Relaxed surfaces of InGaBi2 (I-42d)

Miller indices refer to the conventional cell with roughly a = 6.7 Å, c = 13.2 Å. A slab's termination, or an adsorbate's site, needn't be the most stable one. Unless it was free, the lattice is the bulk crystal's, which may come from another functional.

A (102) slab with H added as an adsorbate (Bi16Ga8HIn8), relaxed in RPBE with the first 16 atoms held:
33
Lattice="6.7488 0 0 0 19.0308 0 0 0 21.7955" pbc="T T F"
Bi 5.09 2.533 5.696
Bi 5.213 7.135 5.745
Bi 5.005 11.725 5.837
Bi 4.879 16.637 5.793
In 6.403 0.025 6.665
Ga 6.419 4.787 6.704
Ga 6.44 9.474 6.723
In 6.422 14.228 6.683
In 3.52 7.137 8.225
Ga 3.539 11.874 8.24
In 3.555 2.379 8.273
Ga 3.578 16.626 8.291
Bi 1.821 9.606 8.527
Bi 1.706 4.752 8.621
Bi 1.986 14.254 8.562
Bi 1.872 18.915 8.652
Bi 5.257 16.708 10.644
Bi 5.398 2.321 10.73
Bi 5.089 11.898 10.678
Bi 5.239 7.101 10.765
Ga 0.096 4.762 11.004
In 0.216 14.239 11.041
Ga 0.226 18.972 11.002
In 0.199 9.563 11.08
Ga 3.202 7.499 12.61
Ga 3.089 11.906 12.616
In 3.059 16.54 12.636
In 3.177 1.999 12.66
Bi 2.091 4.876 13.041
Bi 1.431 18.866 13.586
Bi 1.801 9.636 13.656
Bi 1.708 14.093 13.651
H 0.968 4.943 14.475

A (110) slab with H added as an adsorbate (Bi8Ga4HIn4), relaxed in RPBE with the first 8 atoms held:
17
Lattice="8.2322 0 0 -2.6996 7.777 0 0 0 21.8178" pbc="T T F"
Bi 2.868 6.9 5.681
Bi -0.102 2.832 5.857
Ga 7.957 0.149 6.717
In 2.504 4.101 6.666
Ga -1.2 3.776 8.277
In 1.565 7.699 8.262
Bi -1.256 6.634 8.509
Bi 4.33 2.909 8.688
Bi 0.21 2.89 10.627
Bi 2.785 6.73 10.834
Ga 2.877 3.888 10.994
In -2.571 7.638 11.069
In 6.68 4.194 12.657
Bi 4.14 2.711 13.185
Ga 1.411 7.599 13.155
Bi -1.278 6.958 13.662
H 2.331 7.185 14.392

A (102) slab with CO added as an adsorbate (Bi16CGa8In8O), relaxed in RPBE with the first 16 atoms held:
34
Lattice="6.7488 0 0 0 19.0308 0 0 0 21.7955" pbc="T T F"
Bi 5.09 2.533 5.696
Bi 5.213 7.135 5.745
Bi 5.005 11.725 5.837
Bi 4.879 16.637 5.793
In 6.403 0.025 6.665
Ga 6.419 4.787 6.704
Ga 6.44 9.474 6.723
In 6.422 14.228 6.683
In 3.52 7.137 8.225
Ga 3.539 11.874 8.24
In 3.555 2.379 8.273
Ga 3.578 16.626 8.291
Bi 1.821 9.606 8.527
Bi 1.706 4.752 8.621
Bi 1.986 14.254 8.562
Bi 1.872 18.915 8.652
Bi 5.241 16.687 10.647
Bi 5.361 2.325 10.736
Bi 5.211 6.965 10.739
Bi 5.077 11.811 10.673
In 0.171 14.188 11.016
Ga 0.196 18.977 11.002
Ga 0.177 4.695 11.067
In 0.153 9.439 11.072
In 3.047 2.319 12.612
Ga 3.149 7.083 12.65
Ga 3.039 11.778 12.586
In 3.016 16.53 12.625
Bi 1.63 4.817 13.469
Bi 1.498 18.951 13.503
Bi 1.82 9.445 13.557
Bi 1.701 14.025 13.598
C 4.369 7.049 14.478
O 4.888 7.058 15.503

A (102) slab with CO added as an adsorbate (Bi16CGa8In8O), relaxed in RPBE with the first 16 atoms held:
34
Lattice="6.7488 0 0 0 19.0308 0 0 0 21.7955" pbc="T T F"
Bi 5.09 2.533 5.696
Bi 5.213 7.135 5.745
Bi 5.005 11.725 5.837
Bi 4.879 16.637 5.793
In 6.403 0.025 6.665
Ga 6.419 4.787 6.704
Ga 6.44 9.474 6.723
In 6.422 14.228 6.683
In 3.52 7.137 8.225
Ga 3.539 11.874 8.24
In 3.555 2.379 8.273
Ga 3.578 16.626 8.291
Bi 1.821 9.606 8.527
Bi 1.706 4.752 8.621
Bi 1.986 14.254 8.562
Bi 1.872 18.915 8.652
Bi 5.248 16.724 10.64
Bi 5.361 2.353 10.732
Bi 5.08 11.858 10.673
Bi 5.195 7.004 10.768
In 0.181 14.23 11.022
Ga 0.206 19.011 11.007
Ga 0.163 4.735 11.055
In 0.145 9.473 11.069
In 3.049 2.386 12.61
Ga 3.064 7.135 12.572
Ga 3.044 11.817 12.589
In 3.049 16.584 12.651
Bi 1.629 4.884 13.459
Bi 1.837 9.472 13.55
Bi 1.51 19.007 13.502
Bi 1.713 14.069 13.597
C 4.932 16.57 15.658
O 5.202 16.487 16.763
